Relaxed crystal structures

Sr3ZnCoO6 (R-3c), relaxed in r2SCAN:
{"group": "R-3c", "cell": {"a": 9.504, "c": 10.843}, "sites": [["Sr", "18e", 0.3644, 0, 0.25], ["Zn", "6a", 0, 0, 0.25], ["Co", "6b", 0, 0, 0], ["O", "36f", 0.0196, 0.1673, 0.3927]]}

Ba2CoNpO6 (Fm-3m), relaxed in r2SCAN:
{"group": "Fm-3m", "cell": {"a": 8.318}, "sites": [["Ba", "8c", 0.25, 0.25, 0.25], ["Co", "4a", 0, 0, 0], ["Np", "4b", 0.5, 0.5, 0.5], ["O", "24e", 0.2507, 0, 0]]}

Ac2CoNpO6 (P21/c), relaxed in r2SCAN:
{"group": "P2_1/n", "cell": {"a": 5.908, "b": 6.002, "c": 8.432, "beta": 89.15}, "sites": [["Ac", "4e", 0.9866, 0.0467, 0.2475], ["Co", "2c", 0, 0.5, 0], ["Np", "2b", 0.5, 0, 0], ["O", "4e", 0.098, 0.4682, 0.2451], ["O", "4e", 0.7126, 0.2969, 0.0548], ["O", "4e", 0.6979, 0.2898, 0.4497]]}

Ac2CoAlO6 (Fm-3m), relaxed in r2SCAN:
{"group": "Fm-3m", "cell": {"a": 7.719}, "sites": [["Ac", "8c", 0.25, 0.25, 0.25], ["Co", "4a", 0, 0, 0], ["Al", "4b", 0.5, 0.5, 0.5], ["O", "24e", 0.2516, 0, 0]]}

Ca2CoAlO5 (P1), relaxed in r2SCAN:
{"group": "P1", "cell": {"a": 5.525, "b": 8.15, "c": 10.448, "alpha": 108.15, "beta": 91.44, "gamma": 109.18}, "sites": [["Ca", "1a", 0, 0, 0], ["Ca", "1a", 0.0002, 0.0048, 0.4991], ["Ca", "1a", 0.2777, 0.5635, 0.1396], ["Ca", "1a", 0.2893, 0.568, 0.6425], ["Ca", "1a", 0.5557, 0.9985, 0.2493], ["Ca", "1a", 0.5653, 0.0014, 0.7483], ["Ca", "1a", 0.8432, 0.5637, 0.3896], ["Ca", "1a", 0.8489, 0.5682, 0.8901], ["Co", "1a", 0.4216, 0.7825, 0.4401], ["Co", "1a", 0.4255, 0.7872, 0.9406], ["Co", "1a", 0.918, 0.7826, 0.1888], ["Co", "1a", 0.9268, 0.7856, 0.69], ["Al", "1a", 0.2443, 0.2818, 0.3374], ["Al", "1a", 0.2546, 0.2899, 0.8388], ["Al", "1a", 0.5909, 0.2775, 0.088], ["Al", "1a", 0.6009, 0.2863, 0.5892], ["O", "1a", 0.0033, 0.085, 0.7492], ["O", "1a", 0.1716, 0.8076, 0.3221], ["O", "1a", 0.185, 0.814, 0.8221], ["O", "1a", 0.1927, 0.8077, 0.0695], ["O", "1a", 0.1977, 0.4859, 0.3508], ["O", "1a", 0.2037, 0.8095, 0.5699], ["O", "1a", 0.2279, 0.5065, 0.8616], ["O", "1a", 0.3079, 0.2807, 0.0055], ["O", "1a", 0.3143, 0.2868, 0.5074], ["O", "1a", 0.5261, 0.2811, 0.2561], ["O", "1a", 0.5344, 0.2857, 0.7573], ["O", "1a", 0.6202, 0.0624, 0.0032], ["O", "1a", 0.6402, 0.0807, 0.5], ["O", "1a", 0.6428, 0.7501, 0.3119], ["O", "1a", 0.6562, 0.7576, 0.0604], ["O", "1a", 0.6602, 0.7576, 0.8127], ["O", "1a", 0.6661, 0.7618, 0.5615], ["O", "1a", 0.8382, 0.4821, 0.1004], ["O", "1a", 0.8482, 0.4946, 0.6087], ["O", "1a", 0.997, 0.0719, 0.2526]]}

Ac2CoNpO7 (Imma), relaxed in r2SCAN:
{"group": "Imma", "cell": {"a": 7.647, "b": 10.852, "c": 7.979}, "sites": [["Ac", "4a", 0, 0, 0], ["Ac", "4d", 0.25, 0.25, 0.75], ["Co", "4c", 0.25, 0.25, 0.25], ["Np", "4b", 0, 0, 0.5], ["O", "4e", 0, 0.25, 0.1426], ["O", "8h", 0, 0.3949, 0.7386], ["O", "16j", 0.1981, 0.3834, 0.4493]]}

Ac2CoVO6 (C2/m), relaxed in r2SCAN:
{"group": "C2/m", "cell": {"a": 9.7, "b": 5.578, "c": 5.643, "beta": 125.36}, "sites": [["Co", "2a", 0, 0, 0], ["Ac", "4i", 0.25, 0, 0.7495], ["V", "2d", 0, 0.5, 0.5], ["O", "4i", 0.2544, 0, 0.2054], ["O", "8j", 0.0254, 0.2584, 0.2858]]}
